Relaxed structures from a DFT study of an O vacancy holding one H in amorphous Ga-Zn oxide (Ga:Zn = 1:5)

They can include metastable forms and reference structures, such as a clean host or a free molecule. Learned potentials proposed many of the starting structures, and made any amorphous part.

A periodic cell (Ga12O78Zn60), relaxed in r2SCAN:
150
Lattice="12.4306 0 0 0 12.4306 0 0 0 12.4306" pbc="T T T"
O 4.652 3.116 0.214
Zn 5.133 5.049 0.607
Ga 7.726 7.297 0.645
O 10.878 1.182 0.672
O 9.365 6.451 0.675
Zn 5.754 1.626 0.886
Zn 3.06 2.372 0.984
O 0.973 9.07 1.028
O 5.678 10.547 1.042
Zn 10.013 2.879 1.135
Zn 0.16 7.324 1.151
Ga 4.02 11.329 1.17
Zn 0.331 1.435 1.293
Zn 12.351 10.674 1.259
Zn 9.706 12.094 1.391
O 4.11 0.727 1.593
O 10.445 10.243 1.578
O 3.85 7.868 1.921
O 1.609 2.717 2.17
O 11.203 4.108 2.225
Zn 10.352 5.918 2.217
O 7.073 7.985 2.164
Zn 5.38 8.981 2.19
O 0.365 12.208 2.224
O 4.644 4.972 2.421
Zn 2.339 9.035 2.426
Zn 0.711 4.41 2.465
O 1.636 6.086 2.539
O 8.135 11.989 2.484
O 8.931 2.544 2.75
O 3.267 10.692 2.704
O 6.165 2.056 2.823
O 11.446 7.52 2.752
Ga 3.508 6.36 2.859
Ga 7.774 1.19 3.215
Zn 10.679 9.402 3.376
Zn 4.524 1.13 3.463
Zn 7.57 10.464 3.516
Zn 5.6 3.807 3.596
O 9.063 5.952 3.715
Zn 8.044 7.595 3.758
Zn 8.632 4.04 3.885
Zn 0.489 7.098 3.943
Zn 11.229 2.881 4.005
O 5.771 9.772 4.042
Ga 0.043 12.312 4.01
Zn 2.061 2.466 4.124
O 1.876 8.357 4.282
O 8.935 9.279 4.27
O 11.023 0.983 4.392
O 0.61 3.76 4.434
Zn 4.093 10.841 4.457
O 1.578 0.703 4.602
O 3.936 3.072 4.632
O 4.173 6.599 4.615
O 12.004 10.566 4.588
O 6.988 4.109 4.946
O 4.865 0.146 5.002
O 7.809 0.607 4.999
Zn 5.381 8.172 5.068
Zn 10.339 5.811 5.199
O 10.143 3.887 5.268
Zn 1.139 9.726 5.456
Zn 4.087 4.935 5.595
O 12.17 6.342 5.607
O 7.142 7.494 5.599
Zn 9.666 0.603 5.694
Zn 2.735 7.401 5.919
O 2.791 10.714 5.894
Ga 0.723 4.765 5.958
Zn 7.525 5.713 6.044
Ga 6.345 0.208 6.071
Zn 2.025 0.03 6.335
Zn 8.854 8.425 6.34
Zn 4.436 2.424 6.433
O 2.359 5.468 6.387
Zn 7.759 2.973 6.51
Zn 11.268 10.78 6.649
O 10.63 9.055 6.726
O 9.519 6.546 6.806
O 4.491 8.274 6.836
O 6.21 1.842 7.008
O 9.364 2.015 7.033
Zn 10.745 3.349 7.115
O 1.587 8.513 7.136
O 2.992 1.446 7.196
Zn 11.409 7.437 7.204
O 0.283 11.913 7.152
O 9.595 11.736 7.3
O 0.199 3.789 7.384
O 4.622 4.296 7.404
O 6.407 11.37 7.364
Zn 3.238 9.688 7.473
O 7.707 4.614 7.606
Zn 6.06 8.062 7.836
Zn 8.124 10.669 7.86
Zn 2.944 4.705 8.248
O 7.826 8.826 8.189
Zn 9.238 5.524 8.459
Zn 9.443 0.843 8.555
Zn 6.102 4.89 8.614
Zn 12.391 0.415 8.675
Zn 1.373 7.619 8.795
O 10.461 4.148 8.901
Ga 3.221 1.323 8.962
Zn 6.264 1.807 8.955
O 11.918 6.874 8.978
Zn 0.01 4.854 9.061
O 3.719 10.426 9.136
Zn 5.384 11.397 9.073
O 1.868 5.783 9.314
O 6.334 6.742 9.262
O 4.791 0.76 9.608
O 1.576 0.799 9.712
O 7.981 1.191 9.747
O 2.938 3.077 9.719
O 10.996 1.088 9.774
Zn 7.998 7.902 9.912
O 6.181 3.505 10.031
O 9.383 6.494 10.219
O 6.813 11.016 10.35
Zn 10.675 2.997 10.425
O 1.948 8.459 10.541
Ga 1.394 2.502 10.654
O 0.067 3.654 10.676
Ga 11.157 7.09 10.674
Ga 3.445 9.564 10.741
Zn 4.401 3.737 10.823
Zn 5.291 6.806 10.916
Zn 7.613 2.734 11.126
Ga 7.765 12.345 11.135
Zn 2.028 6.309 11.197
O 4.931 8.642 11.191
O 11.048 8.829 11.169
Zn 11.027 0.041 11.428
O 3.861 5.597 11.498
Zn 0.47 9.34 11.461
Zn 1.792 12.175 11.459
Zn 8.754 5.305 11.664
O 0.104 11.284 11.697
O 9.291 3.474 11.777
O 0.135 6.506 11.842
O 7.958 8.653 11.779
Zn 6.323 9.837 11.815
O 9.307 11.577 11.809
O 3.169 10.973 11.972
O 1.687 1.574 12.214
O 6.728 5.938 12.214
Zn 9.673 9.637 12.238
O 7.26 1.229 12.322

A periodic cell (Ga12HO77Zn60, charge +1), relaxed in r2SCAN:
150
Lattice="12.4306 0 0 0 12.4306 0 0 0 12.4306" pbc="T T T"
O 11.245 1.9 0.02
O 4.751 3.066 0.165
Zn 5.169 4.952 0.625
O 9.388 6.53 0.686
Ga 7.713 7.289 0.716
Zn 5.859 1.646 0.925
O 0.913 9.179 0.937
Zn 3.164 2.372 0.982
Zn 12.424 7.484 0.961
Zn 0.386 1.592 1.125
Zn 10.05 2.982 1.114
Zn 12.339 10.795 1.217
Ga 3.981 11.353 1.153
O 5.669 10.539 1.28
O 10.444 10.096 1.508
Zn 9.32 11.622 1.494
O 4.213 0.719 1.594
O 3.738 7.77 1.834
O 12.181 0.026 2.084
O 1.671 2.716 2.111
Zn 10.369 5.935 2.22
Zn 5.316 8.706 2.183
O 11.242 4.173 2.258
O 7.097 7.963 2.253
Zn 2.293 8.989 2.328
O 4.611 4.906 2.415
Zn 0.739 4.379 2.481
O 3.03 10.757 2.585
O 7.951 12.097 2.626
O 1.677 6.009 2.651
O 11.52 7.524 2.668
O 6.248 2.188 2.81
O 9.061 2.645 2.768
Ga 3.504 6.289 2.861
Zn 6.462 11.038 3.141
Ga 7.844 1.38 3.278
Zn 10.781 9.293 3.294
Zn 4.583 1.224 3.469
Zn 5.556 3.852 3.671
O 9.126 6.051 3.749
Zn 8.254 7.815 3.777
Zn 8.635 4.152 3.9
Zn 0.543 7.082 3.871
Ga 12.313 12.354 3.914
Zn 11.178 2.94 4.021
H 9.28 9.113 4.019
O 5.455 9.611 3.967
Zn 2.035 2.379 4.064
O 1.862 8.434 4.243
O 1.525 0.571 4.42
O 0.622 3.688 4.441
Zn 3.87 10.786 4.352
O 11.008 1.064 4.532
O 3.951 2.792 4.492
O 11.952 10.567 4.481
O 5.328 12.241 4.53
O 4.254 6.667 4.557
O 6.979 4.214 4.963
O 7.863 1 5.096
Zn 10.373 5.836 5.245
Zn 5.496 8.182 5.22
O 10.112 3.923 5.328
Zn 1.101 9.799 5.419
O 7.337 7.61 5.543
O 12.222 6.364 5.553
Zn 9.678 0.744 5.83
Zn 2.659 7.452 5.844
Ga 0.78 4.774 5.898
Zn 4.362 5.378 5.873
O 2.78 10.78 5.924
Ga 6.382 0.277 5.992
Zn 7.598 5.791 6.049
Zn 1.883 0.089 6.239
O 2.413 5.493 6.34
Zn 4.379 2.623 6.377
Zn 7.716 3.003 6.496
Zn 11.188 10.778 6.602
O 10.486 9.061 6.657
O 4.424 8.123 6.839
Zn 8.753 8.248 6.829
O 6.094 1.877 6.948
O 9.611 6.483 6.928
O 2.983 1.461 7.025
Zn 11.523 7.54 7.103
O 1.497 8.557 7.083
O 0.255 11.842 7.121
O 9.334 2.136 7.182
Zn 10.774 3.384 7.2
O 6.468 11.444 7.292
O 9.605 11.799 7.329
O 0.216 3.863 7.357
O 4.675 4.382 7.422
Zn 3.211 9.65 7.419
O 7.694 4.681 7.625
Zn 8.155 10.695 7.804
Zn 2.922 4.731 8.221
Zn 5.644 8.378 8.312
O 7.635 8.928 8.345
Zn 9.301 5.388 8.527
Zn 12.371 0.338 8.66
Zn 9.483 0.925 8.651
Zn 6.151 5 8.708
Ga 3.225 1.33 8.79
Zn 1.411 7.707 8.836
Zn 6.247 1.803 8.903
O 11.945 6.939 8.897
Zn 0.038 4.934 9
O 4.309 9.879 9.015
Zn 5.533 11.41 9.049
O 10.593 4.118 9.104
O 1.923 5.888 9.279
O 6.151 6.828 9.427
O 4.752 0.69 9.464
O 1.61 0.81 9.611
O 3.023 3.077 9.564
O 7.926 1.15 9.749
O 11.066 1.107 9.755
O 6.206 3.486 9.98
Zn 7.856 7.87 9.998
O 9.345 6.561 10.181
O 1.898 8.935 10.268
Ga 1.516 2.498 10.584
Ga 11.135 7.147 10.551
O 6.733 11.057 10.555
Zn 10.936 3.049 10.73
O 0.43 3.895 10.727
Ga 3.543 9.565 10.728
Zn 4.437 3.679 10.787
Zn 7.653 2.763 11.101
Zn 5.102 6.779 11.101
O 11.06 8.89 11.053
Zn 1.777 5.689 11.212
Ga 7.777 12.382 11.191
Zn 0.446 9.504 11.343
Zn 1.853 12.193 11.383
Zn 11.023 0.183 11.508
O 3.744 5.435 11.538
O 4.857 8.612 11.528
Zn 8.78 5.393 11.665
O 0.12 11.423 11.701
O 9.233 3.589 11.798
O 0.055 6.527 11.758
O 3.33 11.073 11.848
O 7.922 8.667 11.85
O 9.337 11.63 11.921
Zn 6.297 9.838 11.973
O 1.879 1.58 12.127
Zn 9.673 9.578 12.138
O 6.686 5.966 12.277
O 7.383 1.281 12.38

A periodic cell (Ga12HO77Zn60, charge +1), relaxed in HSE06:
150
Lattice="12.4306 0 0 0 12.4306 0 0 0 12.4306" pbc="T T T"
O 11.24 1.896 0.022
O 4.736 3.073 0.178
Zn 5.146 4.962 0.629
O 9.374 6.528 0.693
Ga 7.708 7.293 0.712
Zn 5.854 1.659 0.923
Zn 12.399 7.517 0.939
O 0.911 9.189 0.932
Zn 3.157 2.342 0.984
Zn 0.38 1.585 1.127
Zn 10.052 2.991 1.107
Zn 12.325 10.801 1.202
Ga 3.99 11.35 1.153
O 5.673 10.539 1.277
O 10.438 10.1 1.508
Zn 9.323 11.631 1.486
O 4.219 0.711 1.595
O 3.738 7.77 1.848
O 12.194 0.021 2.094
O 1.668 2.709 2.112
Zn 10.366 5.94 2.222
O 7.095 7.968 2.242
Zn 5.313 8.713 2.193
O 11.242 4.176 2.26
Zn 2.294 8.993 2.324
O 4.649 4.942 2.432
Zn 0.742 4.37 2.488
O 3.05 10.751 2.584
O 7.963 12.095 2.631
O 1.696 5.988 2.68
O 11.522 7.524 2.659
O 6.258 2.179 2.805
O 9.057 2.638 2.758
Ga 3.512 6.294 2.878
Zn 6.472 11.033 3.138
Ga 7.85 1.374 3.276
Zn 10.779 9.297 3.294
Zn 4.605 1.216 3.47
Zn 5.567 3.84 3.664
O 9.127 6.044 3.75
Zn 8.238 7.799 3.771
Zn 8.65 4.142 3.896
Zn 0.546 7.079 3.857
Ga 12.313 12.352 3.92
Zn 11.191 2.936 4.029
H 9.275 9.108 4.027
O 5.469 9.609 3.975
Zn 2.035 2.376 4.065
O 1.852 8.436 4.24
O 1.516 0.574 4.432
O 0.629 3.688 4.449
Zn 3.885 10.781 4.354
O 11.011 1.06 4.533
O 3.96 2.783 4.488
O 11.952 10.569 4.491
O 5.341 12.236 4.535
O 4.249 6.671 4.572
O 6.994 4.207 4.956
O 7.861 0.993 5.09
Zn 10.381 5.831 5.238
Zn 5.499 8.177 5.225
O 10.123 3.923 5.325
Zn 1.115 9.806 5.42
O 12.223 6.367 5.546
O 7.336 7.599 5.541
Zn 9.67 0.751 5.825
Zn 2.654 7.463 5.844
Ga 0.776 4.782 5.896
Zn 4.335 5.387 5.89
O 2.792 10.785 5.923
Ga 6.389 0.277 5.993
Zn 7.621 5.778 6.033
Zn 1.882 0.087 6.244
O 2.4 5.503 6.347
Zn 4.379 2.613 6.377
Zn 7.713 3.008 6.502
Zn 11.178 10.778 6.604
O 10.475 9.061 6.677
O 4.429 8.128 6.843
Zn 8.746 8.236 6.824
O 6.097 1.873 6.945
O 9.608 6.473 6.917
O 2.977 1.465 7.036
Zn 11.507 7.535 7.101
O 1.507 8.564 7.089
O 0.263 11.82 7.133
O 9.336 2.141 7.174
Zn 10.778 3.389 7.198
O 6.474 11.456 7.298
O 9.604 11.802 7.325
O 0.225 3.871 7.354
O 4.657 4.376 7.426
Zn 3.215 9.65 7.418
O 7.689 4.688 7.627
Zn 8.154 10.699 7.808
Zn 2.896 4.717 8.218
Zn 5.644 8.381 8.318
O 7.641 8.928 8.341
Zn 9.297 5.393 8.527
Zn 9.483 0.931 8.64
Zn 12.388 0.322 8.671
Zn 6.143 4.994 8.701
Ga 3.223 1.338 8.794
Zn 1.404 7.709 8.837
Zn 6.246 1.803 8.904
O 11.94 6.943 8.896
Zn 0.033 4.933 9
O 4.307 9.886 9.02
O 10.592 4.122 9.091
Zn 5.529 11.413 9.052
O 1.916 5.889 9.28
O 6.148 6.827 9.424
O 4.748 0.695 9.454
O 1.617 0.813 9.617
O 3.019 3.074 9.578
O 7.928 1.143 9.744
O 11.066 1.103 9.742
O 6.204 3.486 9.981
Zn 7.857 7.867 9.993
O 9.348 6.559 10.184
O 1.899 8.943 10.264
Ga 11.133 7.149 10.545
Ga 1.514 2.494 10.587
O 6.731 11.062 10.558
Zn 10.935 3.051 10.723
O 0.425 3.883 10.721
Ga 3.541 9.569 10.727
Zn 4.44 3.673 10.797
Zn 7.66 2.751 11.092
Zn 5.111 6.783 11.102
O 11.064 8.883 11.065
Zn 1.774 5.696 11.207
Ga 7.774 12.383 11.186
Zn 0.447 9.516 11.335
Zn 1.857 12.195 11.386
Zn 11.02 0.191 11.494
O 3.749 5.438 11.537
O 4.849 8.614 11.523
Zn 8.771 5.398 11.674
O 0.119 11.43 11.691
O 9.231 3.595 11.786
O 0.043 6.526 11.754
O 7.92 8.667 11.847
O 3.331 11.072 11.852
O 9.333 11.636 11.918
Zn 6.292 9.834 11.966
O 1.871 1.579 12.126
Zn 9.669 9.584 12.132
O 6.684 5.971 12.281
O 7.366 1.276 12.365

A periodic cell (Ga12O78Zn60), relaxed in HSE06:
150
Lattice="12.4306 0 0 0 12.4306 0 0 0 12.4306" pbc="T T T"
O 4.643 3.121 0.224
Zn 5.12 5.055 0.612
Ga 7.723 7.299 0.645
O 10.877 1.179 0.676
O 9.357 6.457 0.68
Zn 5.754 1.638 0.883
Zn 3.058 2.345 0.988
O 0.972 9.081 1.023
O 5.677 10.536 1.033
Zn 10.014 2.876 1.133
Zn 0.143 7.35 1.131
Ga 4.029 11.322 1.163
Zn 0.334 1.422 1.3
Zn 12.349 10.686 1.25
Zn 9.693 12.085 1.389
O 4.122 0.716 1.589
O 10.448 10.243 1.57
O 3.85 7.86 1.926
O 1.613 2.707 2.177
O 11.206 4.107 2.222
Zn 10.348 5.917 2.214
O 7.076 7.986 2.161
Zn 5.379 8.977 2.19
O 0.354 12.204 2.241
O 4.667 4.992 2.432
Zn 2.346 9.033 2.42
Zn 0.717 4.398 2.465
O 1.65 6.069 2.549
O 8.134 11.991 2.5
O 8.924 2.544 2.742
O 11.451 7.514 2.74
O 3.279 10.688 2.693
O 6.174 2.055 2.817
Ga 3.512 6.359 2.868
Ga 7.779 1.193 3.22
Zn 10.674 9.403 3.37
Zn 4.552 1.12 3.455
Zn 7.567 10.449 3.513
Zn 5.604 3.799 3.593
O 9.068 5.95 3.714
Zn 8.044 7.591 3.756
Zn 8.644 4.038 3.882
Zn 0.499 7.089 3.922
Zn 11.236 2.881 4.012
O 5.769 9.757 4.043
Ga 0.029 12.309 4.023
Zn 2.052 2.462 4.132
O 1.872 8.357 4.277
O 8.937 9.274 4.262
O 11.018 0.983 4.403
O 0.611 3.763 4.438
Zn 4.097 10.836 4.453
O 1.552 0.707 4.618
O 3.939 3.073 4.632
O 4.168 6.596 4.622
O 11.999 10.566 4.601
O 7 4.104 4.938
O 4.882 0.137 4.991
O 7.801 0.631 5.004
Zn 5.391 8.159 5.082
Zn 10.346 5.808 5.193
O 10.149 3.888 5.267
Zn 1.151 9.73 5.451
Zn 4.065 4.931 5.596
O 12.173 6.345 5.593
O 7.15 7.482 5.594
Zn 9.653 0.616 5.703
Zn 2.734 7.406 5.917
O 2.796 10.72 5.891
Ga 0.717 4.774 5.952
Zn 7.546 5.702 6.03
Ga 6.343 0.218 6.074
Zn 2.012 0.028 6.34
Zn 4.43 2.43 6.437
O 2.349 5.473 6.385
Zn 8.847 8.41 6.357
Zn 7.75 2.975 6.514
Zn 11.251 10.778 6.661
O 9.526 6.534 6.8
O 4.495 8.277 6.839
O 10.61 9.057 6.761
O 6.202 1.845 7.01
O 9.364 2.026 7.039
Zn 10.747 3.357 7.115
O 1.591 8.514 7.137
O 2.995 1.441 7.201
Zn 11.408 7.438 7.19
O 0.286 11.883 7.177
O 9.587 11.742 7.306
O 0.203 3.8 7.377
O 4.61 4.299 7.405
O 6.409 11.389 7.368
Zn 3.237 9.689 7.465
O 7.705 4.619 7.606
Zn 6.049 8.059 7.858
Zn 8.113 10.677 7.876
Zn 2.925 4.702 8.238
O 7.817 8.831 8.192
Zn 9.241 5.519 8.457
Zn 9.45 0.854 8.556
Zn 6.102 4.883 8.61
Zn 12.406 0.393 8.697
Zn 1.369 7.624 8.798
O 10.467 4.15 8.899
Ga 3.22 1.333 8.962
Zn 6.263 1.806 8.958
O 11.918 6.877 8.968
Zn 0.013 4.855 9.059
O 3.724 10.421 9.132
Zn 5.378 11.406 9.075
O 1.869 5.79 9.312
O 6.329 6.735 9.267
O 4.784 0.767 9.605
O 1.585 0.806 9.718
O 7.98 1.184 9.745
O 2.937 3.076 9.727
O 11 1.086 9.775
Zn 7.999 7.896 9.91
O 6.182 3.503 10.032
O 9.391 6.496 10.217
Zn 10.685 3.005 10.423
O 6.809 11.022 10.352
O 1.948 8.472 10.536
Ga 1.398 2.501 10.657
O 0.077 3.651 10.673
Ga 11.16 7.1 10.657
Ga 3.445 9.568 10.735
Zn 4.405 3.73 10.832
Zn 5.295 6.806 10.926
Zn 7.622 2.722 11.119
Ga 7.761 12.346 11.132
Zn 2.029 6.313 11.188
O 4.925 8.642 11.178
O 11.051 8.834 11.155
Zn 11.018 0.046 11.433
O 3.863 5.594 11.498
Zn 0.47 9.35 11.456
Zn 1.797 12.177 11.46
Zn 8.762 5.316 11.671
O 0.105 11.293 11.69
O 9.29 3.481 11.77
O 0.127 6.516 11.832
O 7.958 8.649 11.779
Zn 6.319 9.83 11.805
O 9.3 11.579 11.806
O 3.175 10.974 11.967
O 1.682 1.575 12.214
O 6.728 5.944 12.222
Zn 9.675 9.639 12.225
O 7.25 1.224 12.311

A periodic cell (Ga12O78Zn60), relaxed in r2SCAN:
150
Lattice="12.4306 0 0 0 12.4306 0 0 0 12.4306" pbc="T T T"
O 11.249 1.858 0.039
O 4.774 3.07 0.185
Zn 5.178 4.979 0.607
Ga 7.695 7.3 0.641
O 9.369 6.526 0.66
Zn 5.848 1.601 0.921
Zn 3.169 2.393 0.985
O 0.944 9.168 0.999
Zn 0.402 1.584 1.149
Zn 10.049 2.936 1.129
Zn 0.193 7.388 1.111
O 5.715 10.549 1.096
Ga 4.065 11.351 1.143
Zn 12.307 10.756 1.248
Zn 9.295 11.63 1.407
O 10.421 10.092 1.504
O 4.189 0.738 1.608
O 3.808 7.878 1.896
O 12.283 0.002 2.111
O 1.682 2.763 2.117
Zn 10.372 5.954 2.185
O 7.044 7.96 2.168
Zn 5.353 8.942 2.179
O 11.225 4.157 2.259
O 4.607 4.942 2.394
Zn 2.324 9.058 2.399
Zn 0.727 4.423 2.455
O 1.623 6.112 2.495
O 3.2 10.752 2.639
O 7.975 11.979 2.63
O 11.473 7.544 2.719
O 6.228 2.127 2.829
O 9.026 2.54 2.751
Ga 3.497 6.358 2.815
Ga 7.815 1.256 3.264
Zn 10.675 9.35 3.356
Zn 4.579 1.204 3.477
Zn 5.623 3.865 3.599
Zn 7.443 10.392 3.611
O 9.115 5.951 3.697
Zn 8.091 7.588 3.728
Zn 8.668 4.051 3.896
Zn 0.496 7.105 3.919
Ga 12.368 12.364 3.942
Zn 11.226 2.93 4.029
Zn 2.067 2.444 4.075
O 5.679 9.704 4.056
O 8.926 9.306 4.202
O 1.864 8.39 4.256
O 1.563 0.646 4.439
O 0.639 3.751 4.417
Zn 4.061 10.85 4.4
O 11.038 1.062 4.535
O 11.986 10.587 4.514
O 3.95 3.041 4.586
O 4.161 6.585 4.562
O 4.943 0.103 4.933
O 7.013 4.13 4.947
O 7.845 0.811 5.067
Zn 5.414 8.106 5.136
Zn 10.325 5.82 5.232
O 10.139 3.897 5.325
Zn 1.129 9.765 5.425
O 7.206 7.458 5.521
Zn 4.089 4.96 5.565
O 12.171 6.358 5.58
Zn 9.678 0.676 5.795
Ga 0.717 4.777 5.928
Zn 2.706 7.408 5.888
O 2.795 10.743 5.881
Ga 6.369 0.251 6.055
Zn 7.513 5.714 6.1
Zn 1.97 0.058 6.222
Zn 4.435 2.475 6.415
O 2.355 5.47 6.357
Zn 7.742 2.98 6.514
Zn 8.758 8.333 6.464
Zn 11.243 10.771 6.594
O 10.518 9.073 6.748
O 4.418 8.184 6.795
O 9.561 6.515 6.884
O 6.175 1.862 7.013
O 2.953 1.47 7.08
O 9.341 2.076 7.137
O 1.526 8.538 7.099
O 0.302 11.858 7.108
Zn 10.753 3.345 7.207
Zn 11.436 7.494 7.176
O 6.515 11.387 7.304
O 9.642 11.776 7.333
O 0.19 3.814 7.361
O 4.653 4.333 7.357
Zn 3.212 9.665 7.415
O 7.715 4.623 7.654
Zn 8.218 10.627 7.793
Zn 2.985 4.756 8.211
Zn 5.702 8.352 8.2
O 7.669 8.857 8.218
Zn 9.314 5.418 8.5
Zn 12.394 0.354 8.637
Zn 9.49 0.889 8.632
Zn 6.096 4.954 8.631
Ga 3.224 1.321 8.838
Zn 1.405 7.685 8.831
O 11.952 6.882 8.94
Zn 6.26 1.797 8.954
Zn 0.039 4.885 9.009
O 4.283 9.89 9.011
Zn 5.534 11.382 9.013
O 10.561 4.095 9.086
O 1.931 5.852 9.275
O 6.173 6.794 9.342
O 4.765 0.667 9.47
O 1.607 0.794 9.649
O 3.022 3.062 9.614
O 11.075 1.096 9.743
O 7.963 1.172 9.761
Zn 7.913 7.851 9.881
O 6.207 3.491 9.996
O 9.377 6.534 10.183
O 1.9 8.858 10.313
O 6.814 11.023 10.443
Ga 1.504 2.488 10.609
Ga 11.166 7.114 10.611
Zn 10.914 3.02 10.72
O 0.383 3.856 10.725
Ga 3.539 9.549 10.721
Zn 4.442 3.674 10.803
Zn 5.141 6.753 11.008
Zn 7.654 2.752 11.118
O 11.085 8.868 11.052
Zn 1.817 5.747 11.212
Ga 7.787 12.358 11.157
Zn 0.47 9.449 11.413
Zn 1.845 12.175 11.421
Zn 11.055 0.157 11.49
O 3.763 5.445 11.534
O 4.868 8.568 11.453
Zn 8.764 5.369 11.648
O 0.123 11.383 11.73
O 9.239 3.566 11.815
O 0.108 6.523 11.821
O 7.944 8.642 11.757
Zn 6.307 9.809 11.855
O 3.315 11.049 11.859
O 9.355 11.613 11.872
Zn 9.689 9.535 12.135
O 1.88 1.575 12.154
O 6.701 5.939 12.22
O 7.368 1.236 12.37

A periodic cell (Ga12HO77Zn60, net moment 1 μB), relaxed in r2SCAN:
150
Lattice="12.4306 0 0 0 12.4306 0 0 0 12.4306" pbc="T T T"
O 4.631 3.114 0.205
Zn 5.131 5.024 0.611
Ga 7.724 7.282 0.638
O 10.845 1.118 0.722
O 9.368 6.446 0.653
Zn 5.74 1.63 0.872
Zn 3.04 2.364 0.975
O 0.957 9.053 1.05
O 5.654 10.565 1.047
Zn 9.986 2.818 1.117
Zn 0.358 7.213 1.107
Ga 3.997 11.33 1.168
Zn 0.307 1.423 1.335
Zn 12.343 10.664 1.308
Zn 9.626 12.04 1.419
O 10.408 10.183 1.478
O 4.098 0.731 1.568
O 3.89 7.917 1.926
Zn 10.361 5.749 2.123
O 1.62 2.7 2.193
O 11.259 4.007 2.179
O 7.094 7.969 2.172
Zn 5.438 9.027 2.228
O 0.357 12.196 2.264
Zn 0.759 4.411 2.449
O 4.661 4.993 2.426
Zn 2.359 9.063 2.425
O 1.681 6.101 2.479
O 11.514 7.307 2.623
O 8.118 11.958 2.603
O 8.894 2.556 2.719
O 3.231 10.741 2.713
O 6.136 2.065 2.81
Zn 10.378 8.873 2.842
Ga 3.558 6.404 2.854
Ga 7.748 1.215 3.216
Zn 4.502 1.118 3.435
Zn 5.598 3.809 3.6
O 9.118 5.916 3.659
Zn 8.191 7.621 3.673
Zn 8.644 4.02 3.898
Zn 0.508 7.111 3.923
Zn 7.535 10.66 3.935
Zn 11.274 2.901 3.993
O 5.735 9.79 4.062
Ga 0.059 12.341 4.056
Zn 2.08 2.502 4.15
O 1.885 8.362 4.269
O 11.033 1.028 4.404
O 0.634 3.822 4.418
Zn 4.079 10.858 4.462
O 1.585 0.758 4.648
O 4.209 6.637 4.62
O 3.94 3.12 4.653
O 12.084 10.671 4.735
O 6.993 4.129 4.937
O 4.879 0.165 4.976
O 7.783 0.742 5.032
Zn 5.453 8.189 5.115
Zn 10.35 5.824 5.176
O 10.168 3.896 5.254
H 8.269 10.175 5.317
O 7.284 7.529 5.426
Zn 1.173 9.754 5.449
Zn 4.092 4.968 5.589
O 12.169 6.386 5.586
Zn 9.667 0.663 5.695
Zn 2.754 7.428 5.908
O 2.816 10.744 5.908
Ga 0.724 4.812 5.951
Zn 7.537 5.74 5.996
Ga 6.315 0.284 6.09
Zn 1.979 0.035 6.377
O 2.363 5.505 6.374
Zn 4.398 2.466 6.455
Zn 7.738 2.997 6.516
Zn 8.777 8.349 6.522
Zn 11.261 10.797 6.587
O 10.529 9.072 6.708
O 9.529 6.515 6.809
O 4.509 8.293 6.844
O 6.174 1.9 7.036
O 9.344 2.057 7.061
Zn 10.752 3.359 7.106
O 1.6 8.524 7.125
O 2.995 1.441 7.215
Zn 11.41 7.491 7.164
O 0.323 11.841 7.266
O 9.631 11.79 7.273
O 0.199 3.822 7.365
O 4.61 4.331 7.409
O 6.393 11.444 7.378
Zn 3.224 9.717 7.475
O 7.672 4.666 7.582
Zn 8.129 10.669 7.58
Zn 5.93 8.147 8.022
Zn 2.932 4.718 8.237
O 7.738 8.874 8.217
Zn 9.226 5.5 8.455
Zn 9.424 0.846 8.562
Zn 6.085 4.909 8.618
Zn 12.36 0.365 8.742
Zn 1.365 7.641 8.786
O 10.462 4.149 8.901
O 11.912 6.889 8.93
Ga 3.208 1.323 8.981
Zn 6.246 1.819 8.974
Zn 0.006 4.866 9.051
O 3.75 10.417 9.134
Zn 5.397 11.424 9.091
O 1.86 5.8 9.289
O 6.318 6.749 9.305
O 4.777 0.779 9.645
O 1.569 0.8 9.742
O 2.919 3.086 9.724
O 10.969 1.079 9.811
O 7.963 1.202 9.759
Zn 7.984 7.902 9.911
O 6.181 3.527 10.04
O 9.38 6.503 10.197
Zn 10.675 2.993 10.418
O 6.747 11.044 10.424
O 1.935 8.473 10.537
Ga 11.165 7.094 10.631
Ga 1.379 2.505 10.664
O 0.06 3.665 10.664
Ga 3.432 9.573 10.739
Zn 4.39 3.735 10.814
Zn 5.281 6.8 10.965
Zn 7.61 2.746 11.133
O 11.049 8.836 11.104
Ga 7.735 12.363 11.148
Zn 2.041 6.3 11.162
O 4.919 8.64 11.165
Zn 11.004 0.037 11.468
O 3.849 5.588 11.505
Zn 0.458 9.342 11.482
Zn 1.761 12.181 11.484
Zn 8.763 5.305 11.637
O 0.081 11.277 11.739
O 9.297 3.475 11.773
O 0.15 6.49 11.777
O 7.93 8.639 11.769
Zn 6.291 9.829 11.841
O 9.27 11.582 11.823
O 3.14 10.969 11.974
Zn 9.638 9.646 12.103
O 1.638 1.582 12.235
O 6.723 5.924 12.223
O 7.283 1.252 12.357
